Relaxed surfaces of CaGdPt2 (P4/mmm)

Miller indices refer to the conventional cell with roughly a = 3.5 Å, c = 7.1 Å. A slab's termination, or an adsorbate's site, needn't be the most stable one. Unless it was free, the lattice is the bulk crystal's, which may come from another functional.

A (102) slab (20 Ca, 20 Gd and 40 Pt atoms), relaxed in r2SCAN:
80
Lattice="3.4991 0 0 0 39.6324 0 0 0 25.4432" pbc="T T F"
Ca 0 9.84 7.727
Ca 0 19.753 7.732
Ca 0 29.656 7.727
Ca 0 39.569 7.732
Gd 0 5.047 7.77
Gd 0 14.961 7.775
Gd 0 24.864 7.77
Gd 0 34.777 7.775
Pt 1.75 2.612 7.961
Pt 1.75 7.328 8.022
Pt 1.75 12.522 7.957
Pt 1.75 17.24 8.027
Pt 1.75 22.428 7.961
Pt 1.75 27.144 8.022
Pt 1.75 32.338 7.957
Pt 1.75 37.056 8.027
Pt 1.75 4.917 10.102
Pt 1.75 14.825 10.101
Pt 1.75 24.734 10.102
Pt 1.75 34.641 10.101
Gd 0 2.49 10.205
Gd 0 12.396 10.2
Gd 0 22.306 10.205
Gd 0 32.212 10.2
Pt 1.75 0.074 10.262
Ca 0 7.446 10.341
Pt 1.75 9.977 10.254
Ca 0 17.357 10.348
Pt 1.75 19.89 10.262
Ca 0 27.263 10.341
Pt 1.75 29.793 10.254
Ca 0 37.173 10.348
Pt 1.75 2.417 12.59
Pt 1.75 12.325 12.582
Pt 1.75 22.234 12.59
Pt 1.75 32.141 12.582
Gd 0 0.033 12.726
Ca 0 4.987 12.722
Gd 0 9.941 12.717
Ca 0 14.895 12.722
Gd 0 19.849 12.726
Ca 0 24.803 12.722
Gd 0 29.757 12.717
Ca 0 34.711 12.722
Pt 1.75 7.557 12.853
Pt 1.75 17.466 12.862
Pt 1.75 27.373 12.853
Pt 1.75 37.282 12.862
Ca 0 2.528 15.102
Ca 0 12.433 15.095
Ca 0 22.344 15.102
Ca 0 32.25 15.095
Pt 1.75 -0.003 15.189
Gd 0 7.484 15.238
Pt 1.75 9.901 15.181
Gd 0 17.395 15.243
Pt 1.75 19.814 15.189
Gd 0 27.3 15.238
Pt 1.75 29.717 15.181
Gd 0 37.211 15.243
Pt 1.75 5.057 15.342
Pt 1.75 14.966 15.342
Pt 1.75 24.873 15.342
Pt 1.75 34.782 15.342
Pt 1.75 2.646 17.421
Pt 1.75 12.55 17.416
Pt 1.75 22.462 17.421
Pt 1.75 32.367 17.416
Pt 1.75 7.362 17.482
Pt 1.75 17.268 17.487
Pt 1.75 27.178 17.482
Pt 1.75 37.084 17.487
Ca 0 0.134 17.716
Gd 0 4.927 17.673
Ca 0 10.037 17.712
Gd 0 14.83 17.668
Ca 0 19.95 17.716
Gd 0 24.743 17.673
Ca 0 29.854 17.712
Gd 0 34.646 17.668

A (110) slab (20 Ca, 20 Gd and 40 Pt atoms), relaxed in r2SCAN:
80
Lattice="4.9485 0 0 0 28.0555 0 0 0 25.2771" pbc="T T F"
Ca 0 0 7.664
Gd 0 3.51 7.673
Ca 0 7.014 7.664
Gd 0 10.518 7.673
Ca 0 14.028 7.664
Gd 0 17.538 7.673
Ca 0 21.042 7.664
Gd 0 24.546 7.673
Pt 2.474 1.868 7.91
Pt 2.474 5.149 7.911
Pt 2.474 8.879 7.911
Pt 2.474 12.159 7.91
Pt 2.474 15.896 7.91
Pt 2.474 19.177 7.911
Pt 2.474 22.907 7.911
Pt 2.474 26.187 7.91
Pt 0 1.879 10.081
Pt 0 5.131 10.087
Pt 0 8.897 10.087
Pt 0 12.149 10.081
Pt 0 15.907 10.081
Pt 0 19.159 10.087
Pt 0 22.924 10.087
Pt 0 26.177 10.081
Ca 2.474 0 10.175
Gd 2.474 3.506 10.199
Ca 2.474 7.014 10.178
Gd 2.474 10.522 10.199
Ca 2.474 14.028 10.175
Gd 2.474 17.534 10.199
Ca 2.474 21.042 10.178
Gd 2.474 24.55 10.199
Ca 0 0 12.639
Pt 2.474 1.836 12.639
Gd 0 3.501 12.639
Pt 2.474 5.171 12.639
Ca 0 7.014 12.639
Pt 2.474 8.857 12.639
Gd 0 10.526 12.639
Pt 2.474 12.191 12.639
Ca 0 14.028 12.639
Pt 2.474 15.864 12.639
Gd 0 17.529 12.639
Pt 2.474 19.198 12.639
Ca 0 21.042 12.639
Pt 2.474 22.885 12.639
Gd 0 24.554 12.639
Pt 2.474 26.219 12.639
Ca 2.474 0 15.102
Gd 2.474 3.506 15.078
Ca 2.474 7.014 15.099
Gd 2.474 10.522 15.078
Ca 2.474 14.028 15.102
Gd 2.474 17.534 15.078
Ca 2.474 21.042 15.099
Gd 2.474 24.55 15.078
Pt 0 1.879 15.196
Pt 0 5.131 15.19
Pt 0 8.897 15.19
Pt 0 12.149 15.196
Pt 0 15.907 15.196
Pt 0 19.159 15.19
Pt 0 22.924 15.19
Pt 0 26.177 15.196
Pt 2.474 1.868 17.367
Pt 2.474 5.149 17.366
Pt 2.474 8.879 17.366
Pt 2.474 12.159 17.367
Pt 2.474 15.896 17.367
Pt 2.474 19.177 17.366
Pt 2.474 22.907 17.366
Pt 2.474 26.187 17.367
Ca 0 0 17.613
Gd 0 3.51 17.604
Ca 0 7.014 17.613
Gd 0 10.518 17.604
Ca 0 14.028 17.613
Gd 0 17.538 17.604
Ca 0 21.042 17.613
Gd 0 24.546 17.604

A (001) slab (8 Ca, 8 Gd and 16 Pt atoms, net moment 0.1 μB), relaxed in r2SCAN:
32
Lattice="4.9485 0 0 0 4.9485 0 0 0 43.4355" pbc="T T F"
Ca 0 0 7.998
Pt 2.474 0 9.647
Pt 0 2.474 9.647
Gd 2.474 2.474 11.068
Gd 0 0 11.32
Pt 2.474 0 12.87
Pt 0 2.474 12.87
Ca 0 0 14.742
Ca 2.474 2.474 14.668
Pt 2.474 0 16.57
Pt 0 2.474 16.57
Gd 0 0 18.218
Gd 2.474 2.474 18.203
Pt 2.474 0 19.855
Pt 0 2.474 19.855
Ca 0 0 21.721
Ca 2.474 2.474 21.715
Pt 2.474 0 23.581
Pt 0 2.474 23.581
Gd 0 0 25.232
Gd 2.474 2.474 25.217
Pt 2.474 0 26.866
Pt 0 2.474 26.866
Ca 2.474 2.474 28.693
Ca 0 0 28.767
Pt 2.474 0 30.565
Pt 0 2.474 30.565
Gd 2.474 2.474 32.115
Gd 0 0 32.367
Pt 2.474 0 33.788
Pt 0 2.474 33.788
Ca 2.474 2.474 35.437

A (111) slab (20 Ca, 20 Gd and 40 Pt atoms), relaxed in r2SCAN:
80
Lattice="4.9485 0 0 0 29.75 0 0 0 27.0467" pbc="T T F"
Ca 0 14.641 7.845
Ca 0 29.516 7.845
Pt 2.474 1.501 8.516
Pt 2.474 16.376 8.516
Pt 0 9.407 8.596
Pt 0 24.282 8.596
Gd 0 3.201 8.77
Gd 2.474 10.722 8.847
Gd 0 18.076 8.77
Gd 2.474 25.597 8.847
Pt 2.474 4.665 9.512
Pt 2.474 19.54 9.512
Pt 0 12.315 9.564
Pt 0 27.19 9.564
Ca 0 6.702 9.764
Ca 0 21.577 9.764
Ca 2.474 14.001 10.202
Ca 2.474 28.876 10.202
Pt 0 0.947 10.584
Pt 0 15.822 10.584
Pt 2.474 8.429 10.691
Pt 2.474 23.304 10.691
Gd 2.474 2.447 11.195
Gd 2.474 17.322 11.195
Gd 0 9.925 11.279
Gd 0 24.8 11.279
Pt 0 4.04 11.553
Pt 0 18.915 11.553
Pt 2.474 11.457 11.718
Pt 2.474 26.332 11.718
Ca 2.474 5.798 12.24
Ca 2.474 20.673 12.24
Ca 0 13.215 12.463
Ca 0 28.09 12.463
Pt 0 7.486 12.864
Pt 0 22.361 12.864
Pt 2.474 0.092 13.043
Pt 2.474 14.967 13.043
Gd 0 1.659 13.525
Gd 2.474 9.097 13.528
Gd 0 16.534 13.525
Gd 2.474 23.972 13.528
Pt 2.474 3.225 14.002
Pt 2.474 18.1 14.002
Pt 0 10.715 14.183
Pt 0 25.589 14.183
Ca 0 4.983 14.581
Ca 0 19.858 14.581
Ca 2.474 12.397 14.806
Ca 2.474 27.272 14.806
Pt 2.474 6.741 15.337
Pt 2.474 21.616 15.337
Pt 0 14.15 15.497
Pt 0 29.025 15.497
Gd 0 8.272 15.769
Gd 0 23.147 15.769
Gd 2.474 0.872 15.852
Gd 2.474 15.747 15.852
Pt 2.474 9.771 16.365
Pt 2.474 24.646 16.365
Pt 0 2.373 16.458
Pt 0 17.248 16.458
Ca 2.474 4.194 16.839
Ca 2.474 19.069 16.839
Ca 0 11.497 17.284
Ca 0 26.372 17.284
Pt 0 5.887 17.482
Pt 2.474 13.529 17.533
Pt 0 20.762 17.482
Pt 2.474 28.404 17.533
Gd 2.474 7.474 18.207
Gd 2.474 22.349 18.207
Gd 0 0.123 18.278
Gd 0 14.998 18.278
Pt 2.474 1.821 18.53
Pt 0 8.793 18.451
Pt 2.474 16.696 18.53
Pt 0 23.668 18.451
Ca 0 3.557 19.193
Ca 0 18.432 19.193

A (112) slab (24 Ca, 24 Gd and 48 Pt atoms), relaxed in r2SCAN:
96
Lattice="4.9485 0 0 0 34.3354 0 0 0 27.3838" pbc="T T F"
Pt 0 2.954 8.022
Pt 0 11.539 8.02
Pt 0 20.122 8.022
Pt 0 28.706 8.02
Ca 0 0.059 8.626
Gd 2.474 4.255 8.566
Ca 0 8.642 8.627
Gd 2.474 12.842 8.561
Ca 0 17.227 8.626
Gd 2.474 21.423 8.566
Ca 0 25.81 8.627
Gd 2.474 30.009 8.561
Pt 0 5.679 9.655
Pt 0 14.261 9.653
Pt 0 22.846 9.655
Pt 0 31.429 9.653
Pt 2.474 1.529 9.761
Pt 2.474 10.116 9.761
Pt 2.474 18.697 9.761
Pt 2.474 27.283 9.761
Gd 0 2.886 10.724
Ca 2.474 7.164 10.68
Gd 0 11.471 10.723
Ca 2.474 15.746 10.679
Gd 0 20.054 10.724
Ca 2.474 24.331 10.68
Gd 0 28.639 10.723
Ca 2.474 32.914 10.679
Pt 2.474 4.253 11.484
Pt 2.474 12.836 11.478
Pt 2.474 21.421 11.484
Pt 2.474 30.004 11.478
Pt 0 0.089 11.728
Pt 0 8.674 11.727
Pt 0 17.257 11.728
Pt 0 25.841 11.727
Gd 2.474 1.472 12.678
Ca 0 5.748 12.681
Gd 2.474 10.058 12.678
Ca 0 14.33 12.681
Gd 2.474 18.64 12.678
Ca 0 22.915 12.681
Gd 2.474 27.226 12.678
Ca 0 31.498 12.681
Pt 0 2.799 13.697
Pt 2.474 7.287 13.687
Pt 0 11.384 13.697
Pt 2.474 15.87 13.687
Pt 0 19.967 13.697
Pt 2.474 24.455 13.687
Pt 0 28.552 13.697
Pt 2.474 33.038 13.687
Gd 0 0.028 14.706
Ca 2.474 4.339 14.702
Gd 0 8.614 14.706
Ca 2.474 12.924 14.703
Gd 0 17.196 14.706
Ca 2.474 21.506 14.702
Gd 0 25.782 14.706
Ca 2.474 30.092 14.703
Pt 2.474 1.413 15.657
Pt 2.474 9.997 15.656
Pt 2.474 18.58 15.657
Pt 2.474 27.165 15.656
Pt 0 5.833 15.9
Pt 0 14.418 15.906
Pt 0 23.001 15.9
Pt 0 31.586 15.906
Ca 0 2.923 16.704
Gd 2.474 7.2 16.659
Ca 0 11.508 16.705
Gd 2.474 15.783 16.661
Ca 0 20.091 16.704
Gd 2.474 24.368 16.659
Ca 0 28.676 16.705
Gd 2.474 32.951 16.661
Pt 0 8.558 17.623
Pt 0 17.139 17.623
Pt 0 25.725 17.623
Pt 0 34.306 17.623
Pt 2.474 4.408 17.728
Pt 2.474 12.993 17.73
Pt 2.474 21.576 17.728
Pt 2.474 30.161 17.73
Ca 2.474 1.444 18.757
Gd 0 5.831 18.817
Ca 2.474 10.028 18.757
Gd 0 14.413 18.822
Ca 2.474 18.612 18.757
Gd 0 22.999 18.817
Ca 2.474 27.195 18.757
Gd 0 31.58 18.822
Pt 2.474 7.132 19.362
Pt 2.474 15.716 19.364
Pt 2.474 24.3 19.362
Pt 2.474 32.883 19.364

A (103) slab (24 Ca, 24 Gd and 48 Pt atoms), relaxed in r2SCAN with the first 36 atoms held:
96
Lattice="3.4991 0 0 0 50.5 0 0 0 27.0438" pbc="T T F"
Ca 0 1.974 11.578
Ca 0 14.599 11.578
Ca 0 27.224 11.578
Ca 0 39.849 11.578
Pt 1.75 4.464 12.155
Pt 1.75 17.089 12.155
Pt 1.75 29.714 12.155
Pt 1.75 42.339 12.155
Gd 0 6.832 12.55
Gd 0 19.457 12.55
Gd 0 32.082 12.55
Gd 0 44.707 12.55
Pt 1.75 9.2 12.945
Pt 1.75 21.825 12.945
Pt 1.75 34.45 12.945
Pt 1.75 47.075 12.945
Ca 0 11.69 13.522
Ca 0 24.315 13.522
Ca 0 36.94 13.522
Ca 0 49.565 13.522
Pt 1.75 1.555 14.099
Pt 1.75 14.18 14.099
Pt 1.75 26.805 14.099
Pt 1.75 39.43 14.099
Gd 0 3.923 14.494
Gd 0 16.548 14.494
Gd 0 29.173 14.494
Gd 0 41.798 14.494
Pt 1.75 6.29 14.889
Pt 1.75 18.915 14.889
Pt 1.75 31.54 14.889
Pt 1.75 44.165 14.889
Ca 0 8.78 15.466
Ca 0 21.405 15.466
Ca 0 34.03 15.466
Ca 0 46.655 15.466
Ca 0 8.188 7.745
Ca 0 33.438 7.745
Pt 1.75 23.218 8.333
Pt 1.75 48.468 8.333
Pt 1.75 10.43 8.459
Pt 1.75 35.68 8.459
Gd 0 12.792 8.625
Gd 0 38.042 8.625
Gd 0 0.152 8.742
Gd 0 25.402 8.742
Pt 1.75 2.371 9.321
Pt 1.75 14.962 9.288
Pt 1.75 27.621 9.321
Pt 1.75 40.212 9.288
Ca 0 4.818 9.582
Ca 0 17.456 9.577
Ca 0 30.068 9.582
Ca 0 42.706 9.577
Pt 1.75 7.372 10.083
Pt 1.75 32.622 10.083
Pt 1.75 19.857 10.346
Pt 1.75 45.107 10.346
Gd 0 22.287 10.438
Gd 0 47.537 10.438
Gd 0 9.793 10.669
Gd 0 35.043 10.669
Pt 1.75 12.196 10.907
Pt 1.75 37.446 10.907
Pt 1.75 24.689 11.039
Pt 1.75 49.939 11.039
Pt 1.75 11.316 16.007
Pt 1.75 36.566 16.007
Pt 1.75 23.81 16.133
Pt 1.75 49.06 16.133
Gd 0 0.964 16.374
Gd 0 26.214 16.374
Gd 0 13.717 16.602
Gd 0 38.967 16.602
Pt 1.75 16.147 16.699
Pt 1.75 41.397 16.699
Pt 1.75 3.383 16.963
Pt 1.75 28.633 16.963
Ca 0 5.935 17.463
Ca 0 18.551 17.468
Ca 0 31.185 17.463
Ca 0 43.801 17.468
Pt 1.75 8.386 17.727
Pt 1.75 33.636 17.727
Pt 1.75 21.041 17.753
Pt 1.75 46.291 17.753
Gd 0 10.603 18.299
Gd 0 35.853 18.299
Gd 0 23.215 18.418
Gd 0 48.465 18.418
Pt 1.75 0.325 18.583
Pt 1.75 25.575 18.583
Pt 1.75 12.788 18.711
Pt 1.75 38.038 18.711
Ca 0 2.565 19.301
Ca 0 27.815 19.301
